Relaxed surfaces of Ba4Ru3O10 (Cmce)

Miller indices refer to the conventional cell with roughly a = 5.8 Å, b = 13.3 Å, c = 13.1 Å. A slab's termination, or an adsorbate's site, needn't be the most stable one. Unless it was free, the lattice is the bulk crystal's, which may come from another functional.

A (010) slab (16 Ba, 40 O and 12 Ru atoms), relaxed in r2SCAN with the first 44 atoms held:
68
Lattice="5.7796 0 0 0 13.1055 0 0 0 29.5494" pbc="T T F"
Ba 0 1.81 9.74
Ba 2.89 4.743 9.74
O 2.89 2.009 9.759
O 0 4.544 9.759
Ru 2.89 0 10.207
Ru 0 6.553 10.207
Ba 2.89 8.363 10.675
O 0 8.561 10.656
O 2.89 11.097 10.656
Ba 0 11.295 10.675
O 1.564 0.475 11.686
O 4.216 0.475 11.686
O 1.326 6.078 11.686
O 4.453 6.078 11.686
O 1.445 3.276 11.83
O 4.335 3.276 11.83
Ru 2.89 1.954 11.853
Ru 0 4.599 11.853
O 2.89 8.473 13.285
O 0 11.185 13.285
Ba 0 8.011 13.372
Ba 2.89 11.648 13.372
Ba 0 1.458 13.677
Ba 2.89 5.095 13.677
O 2.89 1.92 13.765
O 0 4.632 13.765
Ru 2.89 8.507 15.197
O 1.445 9.829 15.22
O 4.335 9.829 15.22
Ru 0 11.151 15.197
O 1.564 7.028 15.363
O 4.216 7.028 15.363
O 1.326 12.631 15.363
O 4.453 12.631 15.363
Ba 2.89 1.81 16.375
O 0 2.009 16.394
O 2.89 4.544 16.394
Ba 0 4.743 16.375
Ru 0 0 16.842
Ru 2.89 6.553 16.842
Ba 0 8.363 17.31
O 2.89 8.561 17.291
O 0 11.097 17.291
Ba 2.89 11.295 17.31
O 0.002 8.563 6.66
O 2.891 11.087 6.659
Ba 2.888 8.337 6.869
Ba 5.777 11.314 6.868
Ru 5.779 8.46 8.57
O 1.44 9.828 8.595
O 4.333 9.825 8.596
Ru 2.889 11.194 8.569
O 1.367 7.054 8.741
O 4.411 7.053 8.741
O 1.526 12.607 8.74
O 4.252 12.604 8.741
O 1.367 0.501 18.31
O 4.412 0.501 18.309
O 1.527 6.053 18.309
O 4.251 6.053 18.309
Ru 0 1.908 18.48
O 1.443 3.274 18.451
O 4.337 3.275 18.45
Ru 2.89 4.641 18.481
Ba 2.89 1.788 20.182
Ba 0.001 4.764 20.182
O 5.779 2.014 20.39
O 2.89 4.535 20.39

A (010) slab with H2O added as an adsorbate (16 Ba, 2 H, 41 O and 12 Ru atoms), relaxed in r2SCAN with the first 22 atoms held:
71
Lattice="5.7796 0 0 0 13.1055 0 0 0 29.5494" pbc="T T F"
O 0.002 8.563 6.66
O 2.891 11.087 6.659
Ba 2.888 8.337 6.869
Ba 5.777 11.314 6.868
Ru 5.779 8.46 8.57
O 1.44 9.828 8.595
O 4.333 9.825 8.596
Ru 2.889 11.194 8.569
O 1.367 7.054 8.741
O 4.411 7.053 8.741
O 1.526 12.607 8.74
O 4.252 12.604 8.741
Ba 0 1.81 9.74
Ba 2.89 4.743 9.74
O 2.89 2.009 9.759
O 0 4.544 9.759
Ru 2.89 0 10.207
Ru 0 6.553 10.207
Ba 2.89 8.363 10.675
O 0 8.561 10.656
O 2.89 11.097 10.656
Ba 0 11.295 10.675
O 1.542 0.491 11.655
O 4.237 0.492 11.656
O 1.346 6.058 11.654
O 4.435 6.059 11.656
Ru 2.889 1.957 11.834
O 1.443 3.272 11.824
O 4.334 3.274 11.826
Ru 0 4.594 11.833
O 2.894 8.375 13.272
O 0.001 11.303 13.284
Ba 0.003 7.967 13.37
Ba 2.888 11.672 13.372
Ba 5.775 1.403 13.68
Ba 2.89 5.129 13.686
O 2.887 1.883 13.759
O 0.002 4.673 13.756
O 4.358 9.829 15.139
O 1.463 9.862 15.134
Ru 2.897 8.504 15.186
Ru 0.003 11.144 15.195
O 1.555 7.045 15.426
O 4.229 7.036 15.424
O 1.343 12.616 15.428
O 4.416 12.591 15.427
Ba 2.879 1.814 16.359
O 5.739 1.926 16.414
O 2.897 4.59 16.395
Ba 5.774 4.73 16.355
Ru 2.892 6.589 16.892
Ru 5.767 13.033 16.903
O 2.893 8.602 17.243
Ba 0.002 8.352 17.297
O 0.013 11.018 17.266
Ba 2.888 11.272 17.291
O 1.342 0.471 18.32
O 4.434 0.455 18.328
O 1.512 6.079 18.331
O 4.26 6.057 18.338
O 1.41 3.319 18.384
Ru 5.767 1.91 18.463
O 4.298 3.269 18.464
Ru 2.873 4.647 18.484
Ba 2.82 1.76 20.235
Ba 5.769 4.771 20.194
O 0.076 2.057 20.414
O 2.842 4.546 20.377
H 5.267 0.984 21.233
H 4.947 12.572 21.635
O 4.643 0.361 21.798

A (010) slab with H2O added as an adsorbate (16 Ba, 2 H, 41 O and 12 Ru atoms), relaxed in r2SCAN with the first 22 atoms held:
71
Lattice="5.7796 0 0 0 13.1055 0 0 0 29.5494" pbc="T T F"
O 0.002 8.563 6.66
O 2.891 11.087 6.659
Ba 2.888 8.337 6.869
Ba 5.777 11.314 6.868
Ru 5.779 8.46 8.57
O 1.44 9.828 8.595
O 4.333 9.825 8.596
Ru 2.889 11.194 8.569
O 1.367 7.054 8.741
O 4.411 7.053 8.741
O 1.526 12.607 8.74
O 4.252 12.604 8.741
Ba 0 1.81 9.74
Ba 2.89 4.743 9.74
O 2.89 2.009 9.759
O 0 4.544 9.759
Ru 2.89 0 10.207
Ru 0 6.553 10.207
Ba 2.89 8.363 10.675
O 0 8.561 10.656
O 2.89 11.097 10.656
Ba 0 11.295 10.675
O 1.545 0.492 11.658
O 4.238 0.492 11.656
O 1.344 6.059 11.657
O 4.433 6.059 11.655
Ru 2.891 1.958 11.833
O 1.445 3.274 11.824
O 4.335 3.275 11.818
Ru 5.778 4.594 11.833
O 2.893 8.379 13.275
O 5.776 11.272 13.273
Ba 5.773 7.983 13.365
Ba 2.897 11.671 13.365
Ba 0.007 1.418 13.685
Ba 2.884 5.133 13.685
O 2.896 1.891 13.758
O 5.773 4.661 13.758
O 1.444 9.825 15.142
Ru 2.885 8.506 15.19
O 4.334 9.827 15.153
Ru 0.006 11.149 15.189
O 4.225 7.045 15.417
O 1.527 7.058 15.409
O 1.363 12.597 15.406
O 4.447 12.611 15.416
Ba 2.902 1.819 16.359
O 0.045 1.955 16.413
O 2.852 4.598 16.416
Ba 5.767 4.732 16.36
Ru 2.868 6.601 16.888
Ru 0.024 13.056 16.886
O 0.005 11.044 17.248
Ba 5.774 8.369 17.286
O 2.883 8.613 17.251
Ba 2.902 11.288 17.286
O 1.382 0.483 18.332
O 4.439 0.474 18.314
O 1.515 6.067 18.334
O 4.23 6.078 18.314
O 4.341 3.275 18.403
Ru 0.019 1.904 18.485
O 1.449 3.271 18.513
Ru 2.875 4.644 18.487
Ba 2.99 1.703 20.207
Ba 5.683 4.846 20.207
O 5.705 1.992 20.402
O 2.972 4.551 20.404
H 0.854 2.732 21.613
H 2.04 3.818 21.609
O 1.443 3.281 22.202

A (010) slab with H2O added as an adsorbate (16 Ba, 2 H, 41 O and 12 Ru atoms), relaxed in r2SCAN with the first 22 atoms held:
71
Lattice="5.7796 0 0 0 13.1055 0 0 0 29.5494" pbc="T T F"
O 0.002 8.563 6.66
O 2.891 11.087 6.659
Ba 2.888 8.337 6.869
Ba 5.777 11.314 6.868
Ru 5.779 8.46 8.57
O 1.44 9.828 8.595
O 4.333 9.825 8.596
Ru 2.889 11.194 8.569
O 1.367 7.054 8.741
O 4.411 7.053 8.741
O 1.526 12.607 8.74
O 4.252 12.604 8.741
Ba 0 1.81 9.74
Ba 2.89 4.743 9.74
O 2.89 2.009 9.759
O 0 4.544 9.759
Ru 2.89 0 10.207
Ru 0 6.553 10.207
Ba 2.89 8.363 10.675
O 0 8.561 10.656
O 2.89 11.097 10.656
Ba 0 11.295 10.675
O 1.545 0.491 11.657
O 4.236 0.492 11.657
O 1.346 6.06 11.656
O 4.434 6.06 11.655
Ru 2.891 1.958 11.833
O 1.444 3.274 11.821
O 4.334 3.275 11.82
Ru 0 4.594 11.832
O 2.89 8.379 13.281
O 5.769 11.259 13.276
Ba -0.001 7.986 13.368
Ba 2.892 11.666 13.375
Ba 0.002 1.421 13.681
Ba 2.89 5.138 13.683
O 2.893 1.892 13.757
O 0.001 4.665 13.757
O 1.439 9.815 15.15
Ru 2.888 8.51 15.198
O 4.335 9.818 15.162
Ru 5.778 11.147 15.194
O 1.54 7.052 15.425
O 4.24 7.054 15.422
O 1.344 12.605 15.4
O 4.437 12.603 15.422
Ba 2.898 1.818 16.349
Ba 0.003 4.747 16.343
O 0.013 1.963 16.391
O 2.896 4.609 16.412
Ru 2.892 6.607 16.899
Ru 0.016 13.065 16.872
Ba 5.776 8.373 17.297
O 2.884 8.616 17.261
O 0.01 11.056 17.255
Ba 2.867 11.267 17.347
O 1.379 0.509 18.308
O 4.423 0.487 18.327
O 1.54 6.084 18.343
O 4.249 6.079 18.343
O 1.435 3.288 18.414
O 4.333 3.262 18.428
Ru 0.017 1.925 18.466
Ru 2.894 4.653 18.491
H 4.279 12.603 19.445
O 3.848 11.986 20.148
Ba 2.857 1.764 20.221
Ba 5.778 4.769 20.177
O 0.03 2.025 20.375
O 2.887 4.519 20.394
H 4.584 11.597 20.626

A (010) slab with H2O added as an adsorbate (16 Ba, 2 H, 41 O and 12 Ru atoms), relaxed in r2SCAN with the first 22 atoms held:
71
Lattice="5.7796 0 0 0 13.1055 0 0 0 29.5494" pbc="T T F"
O 0.002 8.563 6.66
O 2.891 11.087 6.659
Ba 2.888 8.337 6.869
Ba 5.777 11.314 6.868
Ru 5.779 8.46 8.57
O 1.44 9.828 8.595
O 4.333 9.825 8.596
Ru 2.889 11.194 8.569
O 1.367 7.054 8.741
O 4.411 7.053 8.741
O 1.526 12.607 8.74
O 4.252 12.604 8.741
Ba 0 1.81 9.74
Ba 2.89 4.743 9.74
O 2.89 2.009 9.759
O 0 4.544 9.759
Ru 2.89 0 10.207
Ru 0 6.553 10.207
Ba 2.89 8.363 10.675
O 0 8.561 10.656
O 2.89 11.097 10.656
Ba 0 11.295 10.675
O 1.541 0.489 11.658
O 4.237 0.498 11.656
O 1.347 6.05 11.654
O 4.433 6.062 11.658
Ru 2.882 1.956 11.833
O 1.427 3.261 11.818
O 4.319 3.283 11.822
Ru 5.773 4.594 11.832
O 2.893 8.41 13.271
O 0.036 11.306 13.278
Ba 0.007 7.932 13.372
Ba 2.892 11.682 13.365
Ba 5.758 1.439 13.679
Ba 2.878 5.094 13.688
O 2.883 1.897 13.758
O 5.779 4.663 13.759
O 4.52 9.712 15.125
Ru 2.923 8.511 15.184
O 1.593 9.991 15.165
Ru 0.036 11.138 15.177
O 4.192 6.955 15.427
O 1.523 7.073 15.448
O 4.4 12.555 15.399
O 1.316 12.69 15.458
Ba 2.812 1.842 16.385
O 5.722 1.966 16.417
O 2.796 4.573 16.409
Ba 5.75 4.712 16.39
Ru 2.864 6.593 16.883
Ru 5.727 13.06 16.884
O 2.936 8.603 17.242
Ba 5.771 8.364 17.294
O 0.037 11.064 17.251
Ba 2.89 11.272 17.298
O 4.318 0.404 18.169
O 1.271 0.518 18.329
O 1.514 6.14 18.328
O 4.246 6.07 18.26
Ru 5.644 1.889 18.478
O 4.214 3.248 18.505
Ru 2.854 4.663 18.53
O 1.315 3.361 18.67
Ba 5.779 4.93 20.318
Ba 2.669 1.868 20.377
O 2.98 4.741 20.375
O 5.327 1.604 20.472
H 0.028 2.171 21.137
O 0.954 3.153 22.037
H 0.784 3.011 22.97

A (010) slab with NH3 added as an adsorbate (16 Ba, 3 H, 1 N, 40 O and 12 Ru atoms), relaxed in r2SCAN with the first 22 atoms held:
72
Lattice="5.7796 0 0 0 13.1055 0 0 0 29.5494" pbc="T T F"
O 0.002 8.563 6.66
O 2.891 11.087 6.659
Ba 2.888 8.337 6.869
Ba 5.777 11.314 6.868
Ru 5.779 8.46 8.57
O 1.44 9.828 8.595
O 4.333 9.825 8.596
Ru 2.889 11.194 8.569
O 1.367 7.054 8.741
O 4.411 7.053 8.741
O 1.526 12.607 8.74
O 4.252 12.604 8.741
Ba 0 1.81 9.74
Ba 2.89 4.743 9.74
O 2.89 2.009 9.759
O 0 4.544 9.759
Ru 2.89 0 10.207
Ru 0 6.553 10.207
Ba 2.89 8.363 10.675
O 0 8.561 10.656
O 2.89 11.097 10.656
Ba 0 11.295 10.675
O 1.542 0.494 11.654
O 4.237 0.492 11.655
O 1.346 6.06 11.655
O 4.434 6.058 11.655
Ru 2.89 1.957 11.833
O 1.447 3.276 11.825
O 4.338 3.271 11.827
Ru 0.001 4.595 11.834
O 2.888 8.363 13.27
O 5.778 11.313 13.284
Ba 0.001 7.965 13.373
Ba 2.887 11.68 13.375
Ba 5.778 1.412 13.678
Ba 2.891 5.133 13.687
O 2.888 1.88 13.759
O 0.001 4.672 13.757
O 1.438 9.848 15.127
O 4.33 9.854 15.124
Ru 2.889 8.502 15.182
Ru 5.775 11.137 15.192
O 1.558 7.031 15.433
O 4.227 7.037 15.432
O 1.34 12.612 15.437
O 4.43 12.611 15.438
Ba 2.886 1.813 16.355
O 5.762 1.924 16.412
O 2.904 4.59 16.395
Ba 5.779 4.714 16.362
Ru 2.894 6.587 16.896
Ru 5.774 13.032 16.911
O 2.89 8.601 17.24
Ba 0.002 8.344 17.299
O 5.776 11.008 17.271
Ba 2.879 11.265 17.292
O 1.342 0.436 18.32
O 4.437 0.429 18.328
O 1.517 6.081 18.334
O 4.265 6.066 18.34
O 1.433 3.312 18.387
Ru 5.775 1.905 18.479
O 4.303 3.273 18.454
Ru 2.883 4.644 18.487
Ba 2.847 1.739 20.195
Ba 0.001 4.765 20.179
O 0.066 2.054 20.399
O 2.858 4.542 20.381
H 4.805 12.156 20.432
H 5.285 0.425 21.115
N 4.646 12.727 21.256
H 4.962 12.196 22.058
